Relaxed surfaces of HfVAs (I4/mmm)

Miller indices refer to the conventional cell with roughly a = 3.7 Å, c = 14.0 Å. A slab's termination, or an adsorbate's site, needn't be the most stable one. Unless it was free, the lattice is the bulk crystal's, which may come from another functional.

A (001) slab (4 As, 4 Hf and 4 V atoms), relaxed in RPBE:
12
Lattice="3.7845 0 0 0 3.7845 0 0 0 26.8734" pbc="T T F"
Hf 0 0 7.763
As 1.892 1.892 7.955
V 1.892 0 9.921
V 0 1.892 9.921
As 1.892 1.892 11.718
Hf 0 0 12.332
Hf 1.892 1.892 14.542
As 0 0 15.155
V 1.892 0 16.952
V 0 1.892 16.952
As 0 0 18.919
Hf 1.892 1.892 19.111

A (001) slab with C added as an adsorbate (8 As, 1 C, 8 Hf and 8 V atoms), relaxed in RPBE with the first 16 atoms held:
25
Lattice="3.7845 3.7845 0 -3.7845 3.7845 0 0 0 26.8734" pbc="T T F"
Hf 0 0 6.513
Hf 0 3.784 6.513
As -1.892 1.892 6.705
As 1.892 1.892 6.705
V 0 1.892 8.671
V -1.892 3.784 8.671
V 1.892 3.784 8.671
V 0 5.677 8.671
As -1.892 1.892 10.468
As 1.892 1.892 10.468
Hf 0 0 11.082
Hf 0 3.784 11.082
Hf -1.892 1.892 13.292
Hf 1.892 1.892 13.292
As 0 0 13.905
As 0 3.784 13.905
V -0.126 1.912 15.735
V 1.845 3.69 15.718
V -1.84 3.876 15.725
V 0.06 5.656 15.735
As -3.666 3.797 17.384
As -0.091 3.783 17.644
Hf 1.978 2.111 18.158
Hf 1.962 5.464 18.171
C 3.002 3.789 19.165

A (001) slab with C added as an adsorbate (8 As, 1 C, 8 Hf and 8 V atoms), relaxed in RPBE with the first 16 atoms held:
25
Lattice="3.7845 3.7845 0 -3.7845 3.7845 0 0 0 26.8734" pbc="T T F"
Hf 0 0 6.513
Hf 0 3.784 6.513
As -1.892 1.892 6.705
As 1.892 1.892 6.705
V 0 1.892 8.671
V -1.892 3.784 8.671
V 1.892 3.784 8.671
V 0 5.677 8.671
As -1.892 1.892 10.468
As 1.892 1.892 10.468
Hf 0 0 11.082
Hf 0 3.784 11.082
Hf -1.892 1.892 13.292
Hf 1.892 1.892 13.292
As 0 0 13.905
As 0 3.784 13.905
V -0.017 1.942 15.731
V -1.842 3.768 15.731
V 1.841 3.774 15.733
V -0.011 5.626 15.733
As 0.056 0.056 17.319
As -0.053 3.731 17.667
Hf 2.051 2.051 18.22
Hf 1.81 5.595 18.175
C 3.466 3.466 19.178

A (001) slab (8 As, 8 Hf and 8 V atoms), relaxed in RPBE with the first 16 atoms held:
24
Lattice="3.7845 3.7845 0 -3.7845 3.7845 0 0 0 26.8734" pbc="T T F"
Hf 0 0 6.513
Hf 0 3.784 6.513
As -1.892 1.892 6.705
As 1.892 1.892 6.705
V 0 1.892 8.671
V -1.892 3.784 8.671
V 1.892 3.784 8.671
V 0 5.677 8.671
As -1.892 1.892 10.468
As 1.892 1.892 10.468
Hf 0 0 11.082
Hf 0 3.784 11.082
Hf -1.892 1.892 13.292
Hf 1.892 1.892 13.292
As 0 0 13.905
As 0 3.784 13.905
V 0.002 1.899 15.707
V -1.885 3.784 15.707
V 1.886 3.786 15.707
V 0 5.67 15.707
As 0 0 17.643
As 0.001 3.785 17.716
Hf -1.891 1.893 17.868
Hf -1.891 5.676 17.868
